Computed properties of Li3VS3Te (R3m)

Li3VS3Te was derived from Cu3VS3Te (R3m; itself a constructed crystal) by replacing Cu by Li.

The geometry is from PBEsol (VASP, 520 eV cutoff) under symmetry constraints. Values from the hybrid HSE06 (VASP), the machine-learned potential SevenNet-l3i5 and r2SCAN (GPAW) follow a separate relaxation.

Computing times, on virtual CPUs of a shared Intel Xeon server
Method | k-points | One run
PBEsol (VASP) | 5×5×5 | not given
r2SCAN (GPAW) | 5×5×5 | 3.2 min on 2 CPUs
DD-RSH-CAM (VASP) | 3×3×3 | not given
HSE06 (VASP) | 3×3×3 | not given
SevenNet-l3i5 | n/a | under 1 s on 1 CPU
PBEsol+DMFT (w2dynamics) | 6×6×6 | not given
One run is the wall time to compute the 8-atom cell from scratch, at fixed geometry with those k-points, plus any analysis of its bands, orbitals and charges, which differs between methods. One run of DD-RSH-CAM (VASP) leaves out the run for its permittivity. Semilocal runs correct the energies, forces and stresses of HSE06 (VASP) for a coarse k-mesh, and a single run's time leaves them out. DMFT's k-points and times are for primitive cells, which can have fewer atoms, and one run covers its bands and all the iterations of its loop.

Spin-orbit coupling is left out of the properties listed below, though the crystal holds Te. The formation energy's elemental references include the S8 molecule. The HSE06 k-mesh is coarse, which can put its gap about 0.05 eV off.

The crystal is trigonal, R3m (No. 160, hexagonal axes), with a = 8.777 Å, c = 9.700 Å. Its sites are S 9b (0.2647, 0.1324, 0.093); V 3a (0, 0, 0.170); Li 9b (0.3468, 0.1734, 0.332); Te 3a (0, 0, 0.427).

Property | PBEsol | HSE06 | SevenNet-l3i5 | r2SCAN
Band gap (eV) | 1.43 | 2.50 | n/a | 1.70
Formation energy (eV/atom) | −0.959 | −1.102 | −0.990 | −1.152
Volume per atom (Å³) | 26.96 | 28.08 | 26.83 | 28.14
Mean static permittivity | 4.8 | n/a | n/a | n/a
Bulk modulus (GPa) | 11 | n/a | 15 | 12
Harmonic-mean electron mass (m_e) | 1.995 | 2.066 | n/a | 2.208
Harmonic-mean hole mass (m_e) | 1.53 | 1.56 | n/a | 1.66
Mean electronic permittivity | 3.84 | n/a | n/a | n/a
Shear modulus (GPa) | 5 | n/a | 7 | 6

In PBEsol the gap is indirect; the valence edge is mainly Te p and S p; the conduction edge is mainly V d. In GPAW, PBEsol gives a volume per atom of 27.50 Å³. The hybrid DD-RSH-CAM in the program VASP disagrees on the band gap, giving 3.71 eV. Dynamical mean-field theory (PBEsol+DMFT in w2dynamics; U = 4.9 eV and J = 0.64 eV on V d; a static U of 3 eV on S p and 2 eV on Te p) describes the paramagnet at 600 K. Such results depend on U and J, and a gap is typically 0.6 eV off. The paramagnet is an insulator, whose states are 4% V d just below the gap and 67% just above. It has a gap of about 1.4 eV and no large unscreened d moment.

At 0 K, PBEsol finds no imaginary vibration at the zone centre.